Relaxed structures: R-3c NdAlO3(0001) on P42/mnm MgF2(101)

2 cells of NdAlO3(0001) on 2 of MgF2(101), with [2-1-10] along [10-1]; the film is strained by +3.4% and −0.4% in the plane and −0.5% along its normal. The learned potential PET-MAD placed the film on the substrate, for up to three pairs of terminations. DFT then relaxed up to 6 Å on each side of the interface, with the rest of the substrate held and the rest of the film rigid, and the same atoms of each slab alone.

The strained slab of R-3c NdAlO3(0001) alone (18 Al, 18 Nd and 54 O atoms), relaxed in r2SCAN+rVV10:
90
Lattice="0 5.495 0 -9.1727 0 0 0 0 33.6" pbc="T T F"
O -2.781 2.368 6.936
Nd -4.939 1.828 7.226
O -5.015 5.046 7.339
O -6.968 2.952 7.431
Al -6.431 4.461 8.275
Al -1.998 2.091 8.411
O -0.94 0.855 9.144
O -6.018 0.824 9.343
Nd -8.002 2.084 9.335
O -1.417 3.515 9.31
O -7.95 4.566 9.316
O -3.479 1.667 9.358
Nd -3.498 4.771 9.377
O -5.458 3.534 9.487
Al -0.382 4.823 10.23
Al -4.983 1.998 10.438
O -8.634 0.58 11.413
O -8.973 3.331 11.443
Nd -6.555 4.79 11.45
O -1.911 5.078 11.392
O -4.438 0.493 11.471
Nd -1.853 2.02 11.507
O -6.481 2.295 11.505
O -3.933 3.227 11.475
Al -8.006 2.05 12.523
Al -3.426 4.775 12.518
O -7.109 0.751 13.581
O -2.787 0.778 13.605
O -0.341 1.823 13.597
Nd -4.943 2.065 13.594
O -7.373 3.526 13.605
O -2.523 3.498 13.581
O -4.927 4.57 13.597
Nd -0.356 4.812 13.594
Al -1.886 2.042 14.662
Al -6.472 4.79 14.662
O -5.571 0.559 15.719
O -1.248 0.586 15.74
Nd -8.006 2.022 15.729
O -3.429 2.263 15.726
O -5.834 3.333 15.74
O -0.984 3.307 15.719
Nd -3.42 4.769 15.729
O -8.016 5.01 15.726
Al -4.944 2.043 16.796
Al -0.357 4.79 16.796
O -4.052 0.751 17.849
O -8.638 3.498 17.849
O -8.902 0.778 17.873
O -6.456 1.823 17.865
Nd -1.885 2.065 17.861
O -4.316 3.526 17.873
O -1.869 4.57 17.865
Nd -6.471 4.812 17.861
Al -8.001 2.042 18.929
Al -3.415 4.79 18.929
O -7.363 0.586 20.008
O -2.513 0.559 19.987
Nd -4.949 2.022 19.997
O -0.372 2.263 19.994
O -7.099 3.307 19.987
O -2.777 3.333 20.008
Nd -0.362 4.769 19.997
O -4.958 5.01 19.994
Al -1.876 2.061 21.093
Al -6.468 4.785 21.093
O -1.311 3.558 22.138
O -7.991 4.609 22.12
Nd -3.439 4.816 22.114
O -5.797 0.733 22.207
O -0.936 0.808 22.158
O -3.39 1.843 22.23
Nd -7.932 2.041 22.172
O -5.557 3.485 22.196
Al -0.32 4.814 23.198
Al -4.923 2.026 23.408
O -8.968 3.297 24.16
O -8.534 0.514 24.322
Nd -1.81 2.041 24.279
Nd -6.473 4.789 24.341
O -1.815 5.045 24.293
O -6.514 2.176 24.369
O -3.959 3.348 24.383
O -4.285 0.552 24.475
Al -3.322 4.767 25.235
Al -8.017 2.373 25.387
O -7.484 3.891 26.235
O -0.224 1.801 26.379
Nd -0.383 4.994 26.5
O -2.598 4.665 26.768
